Relaxed surfaces of CoPt2 (P63/mmc)

Miller indices refer to the conventional cell with roughly a = 2.7 Å, c = 13.4 Å. A slab's termination, or an adsorbate's site, needn't be the most stable one. Unless it was free, the lattice is the bulk crystal's, which may come from another functional.

A (10-10) slab (10 Co and 20 Pt atoms), relaxed in r2SCAN:
30
Lattice="2.7167 0 0 0 13.3313 0 0 0 25.9836" pbc="T T F"
Co 0 3.333 7.529
Pt 1.358 1.218 7.947
Pt 1.358 5.447 7.947
Pt 0 7.833 8.609
Pt 0 12.164 8.609
Co 1.358 9.998 9.266
Co 1.358 3.333 9.656
Pt 0 1.212 10.335
Pt 0 5.454 10.335
Pt 1.358 7.953 10.961
Pt 1.358 12.044 10.961
Co 0 9.998 11.782
Co 0 3.333 11.866
Pt 1.358 1.238 12.67
Pt 1.358 5.427 12.67
Pt 0 7.905 13.313
Pt 0 12.092 13.313
Co 1.358 9.998 14.12
Co 1.358 3.333 14.199
Pt 0 1.288 15.022
Pt 0 5.378 15.022
Pt 1.358 7.878 15.649
Pt 1.358 12.119 15.649
Co 0 9.998 16.331
Co 0 3.333 16.715
Pt 1.358 1.167 17.374
Pt 1.358 5.498 17.374
Pt 0 7.884 18.038
Pt 0 12.113 18.038
Co 1.358 9.998 18.459

A (0001) slab (2 Co and 4 Pt atoms), relaxed in r2SCAN:
6
Lattice="2.7167 0 0 -1.3583 2.3527 0 0 0 25.0812" pbc="T T F"
Pt 0 1.568 7.111
Co 0 0 9.199
Pt 0 1.568 11.303
Pt 1.358 0.784 13.778
Co 0 0 15.882
Pt 1.358 0.784 17.97

A (10-13) slab (10 Co and 20 Pt atoms), relaxed in r2SCAN:
30
Lattice="2.7167 0 0 1.3583 15.0845 0 0 0 23.5768" pbc="T T F"
Co 2.695 8.875 7.284
Pt 2.708 6.355 7.489
Pt 1.346 11.13 7.453
Pt 2.705 3.409 7.84
Pt 2.708 13.65 7.838
Co 2.719 0.734 8.165
Co 1.34 7.78 9.136
Pt 2.711 10.006 9.535
Pt 1.358 5.188 9.558
Pt 1.361 2.2 9.824
Pt 1.351 12.543 9.96
Co 2.701 14.725 10.244
Co 2.71 6.607 11.265
Pt 1.358 8.818 11.538
Pt 2.727 4.051 11.657
Pt 2.714 1.12 11.924
Pt 2.72 11.433 12.028
Co 1.381 13.636 12.338
Co 1.363 5.534 13.341
Pt 2.725 7.717 13.617
Pt 1.368 2.97 13.753
Pt 1.364 0 14.025
Pt 1.36 10.251 14.032
Co 2.707 12.48 14.43
Co 2.729 4.448 15.401
Pt 1.366 6.616 15.742
Pt 2.713 1.793 15.751
Pt 2.728 9.133 16.123
Pt 1.362 13.901 16.077
Co 1.388 11.389 16.282

A (20-21) slab (18 Co and 36 Pt atoms), relaxed in r2SCAN:
54
Lattice="2.7167 0 0 1.3583 26.7662 0 0 0 25.3522" pbc="T T F"
Co 2.69 3.317 7.419
Pt 1.339 1.182 7.738
Pt 1.363 21.313 7.909
Pt 1.338 5.361 8.116
Pt 1.362 25.534 8.24
Co 2.706 16.545 8.59
Co 2.74 23.321 8.71
Pt 1.35 14.4 8.923
Pt 2.711 7.647 9.066
Pt 1.351 18.623 9.162
Pt 2.714 11.973 9.4
Co 1.377 3.123 9.561
Co 1.339 9.759 9.808
Pt 2.715 0.969 10.136
Pt 2.718 20.985 10.187
Pt 2.718 5.134 10.511
Pt 2.715 25.171 10.563
Co 1.353 16.368 10.727
Co 1.333 23.021 11.119
Pt 2.715 14.21 11.309
Pt 1.366 7.575 11.41
Pt 2.714 18.407 11.585
Pt 1.365 11.646 11.706
Co 2.753 2.913 11.87
Co 2.749 9.544 12.36
Pt 1.368 0.76 12.465
Pt 1.371 20.802 12.512
Pt 1.371 4.929 12.841
Pt 1.368 24.97 12.888
Co 2.749 16.187 12.992
Co 2.753 22.818 13.483
Pt 1.365 14.086 13.646
Pt 2.714 7.324 13.768
Pt 1.366 18.156 13.943
Pt 2.715 11.521 14.044
Co 1.334 2.71 14.234
Co 1.352 9.363 14.624
Pt 2.715 0.56 14.79
Pt 2.718 20.597 14.842
Pt 2.718 4.746 15.167
Pt 2.715 24.761 15.217
Co 1.339 15.972 15.546
Co 1.377 22.608 15.792
Pt 2.714 13.758 15.953
Pt 1.351 7.108 16.19
Pt 2.711 18.083 16.287
Pt 1.35 11.331 16.429
Co 2.741 2.41 16.643
Co 2.706 9.186 16.762
Pt 1.363 0.197 17.113
Pt 1.338 20.369 17.237
Pt 1.364 4.418 17.444
Pt 1.339 24.549 17.615
Co 2.69 22.413 17.934

A (10-11) slab (10 Co and 20 Pt atoms), relaxed in r2SCAN:
30
Lattice="2.7167 0 0 1.3583 13.5373 0 0 0 24.6461" pbc="T T F"
Pt 1.365 7.986 7.199
Co 2.738 3.24 7.379
Pt 1.374 1.079 7.522
Pt 1.364 12.165 7.855
Pt 1.373 5.25 8.145
Co 2.742 9.925 8.151
Co 1.348 2.871 9.486
Pt 2.716 7.489 9.452
Pt 2.718 0.672 9.89
Pt 2.71 11.613 10.146
Pt 2.717 4.807 10.55
Co 1.327 9.427 10.555
Co 2.687 2.473 11.755
Pt 1.367 7.094 11.762
Pt 1.353 0.271 12.195
Pt 1.364 11.222 12.452
Pt 1.35 4.399 12.884
Co 2.746 9.02 12.892
Co 1.389 2.066 14.091
Pt 2.717 6.686 14.095
Pt 1.365 13.417 14.501
Pt 2.715 10.821 14.756
Pt 2.718 4.003 15.194
Co 1.369 8.622 15.16
Co 2.692 1.567 16.497
Pt 1.343 6.243 16.5
Pt 2.712 12.865 16.791
Pt 1.342 10.414 17.124
Co 2.695 8.253 17.267
Pt 1.353 3.507 17.448

A (20-23) slab (18 Co and 36 Pt atoms, net moment 0.5 μB), relaxed in r2SCAN with the first 22 atoms held:
54
Lattice="2.7167 0 0 1.3583 27.581 0 0 0 24.6125" pbc="T T F"
Co 2.717 16.109 10.522
Pt 2.717 4.447 10.679
Pt 1.358 13.881 10.743
Pt 2.717 11.292 10.869
Pt 1.358 20.726 10.932
Co 1.358 9.063 11.09
Co 2.717 2.018 11.659
Pt 1.358 17.936 11.817
Pt 2.717 27.37 11.88
Pt 1.358 24.782 12.006
Pt 1.358 6.634 12.07
Co 2.717 22.553 12.227
Co 1.358 15.507 12.796
Pt 1.358 3.845 12.954
Pt 2.717 13.279 13.017
Pt 1.358 10.69 13.143
Pt 2.717 20.124 13.207
Co 2.717 8.461 13.365
Co 1.358 1.416 13.933
Pt 2.717 17.334 14.091
Pt 1.358 26.768 14.154
Pt 2.717 24.179 14.28
Pt 1.349 0.978 7.312
Co 2.703 3.151 7.371
Pt 1.356 26.038 7.491
Pt 1.37 7.917 7.604
Co 2.71 23.799 7.86
Pt 1.352 5.093 8.321
Pt 2.704 14.508 8.434
Co 1.33 16.685 8.474
Pt 1.367 12.005 8.621
Co 2.75 9.757 8.742
Pt 2.715 21.404 8.664
Co 1.359 2.622 9.44
Pt 2.697 18.609 9.468
Pt 2.71 0.411 9.624
Pt 2.721 7.223 9.803
Pt 2.715 25.429 9.774
Co 1.35 23.171 9.935
Pt 2.715 6.07 14.343
Co 1.352 21.968 14.408
Pt 2.721 3.204 15.206
Co 2.69 14.8 15.159
Pt 1.348 12.559 15.262
Pt 2.714 10.04 15.45
Pt 1.359 19.472 15.547
Co 1.351 7.852 15.662
Co 0.037 0.715 16.284
Pt 1.352 16.651 16.28
Pt 2.731 26.058 16.416
Pt 1.371 5.349 16.532
Co 2.725 21.411 16.48
Pt 1.363 23.573 16.582
Pt 1.371 2.552 17.422

A (10-12) slab (10 Co and 20 Pt atoms, net moment 0.5 μB), relaxed in r2SCAN with the first 11 atoms held:
30
Lattice="2.7167 0 0 0 14.1374 0 0 0 24.5734" pbc="T T F"
Pt 1.358 10.101 10.725
Co 1.358 0.794 10.766
Co 0 7.862 10.766
Pt 0 12.692 10.808
Pt 0 5.362 11.547
Pt 0 2.511 12.204
Pt 0 9.318 12.944
Co 0 0.011 12.985
Co 1.358 7.079 12.985
Pt 1.358 11.909 13.026
Pt 1.358 4.579 13.766
Pt 0 7.014 7.19
Pt 0 4.165 7.861
Co 1.358 8.746 8.501
Pt 0 10.995 8.523
Co 0 1.584 8.564
Pt 1.358 13.521 8.557
Pt 1.358 6.19 9.352
Pt 1.358 3.268 9.987
Pt 1.358 1.759 14.453
Co 0 6.334 15.096
Pt 1.358 8.545 15.143
Pt 0 11.104 15.202
Co 1.358 13.369 15.214
Pt 0 3.737 16.059
Pt 0 0.87 16.654
Co 1.358 5.627 17.097
Co 0 12.564 17.244
Pt 0 7.776 17.39
Pt 1.358 10.307 17.428
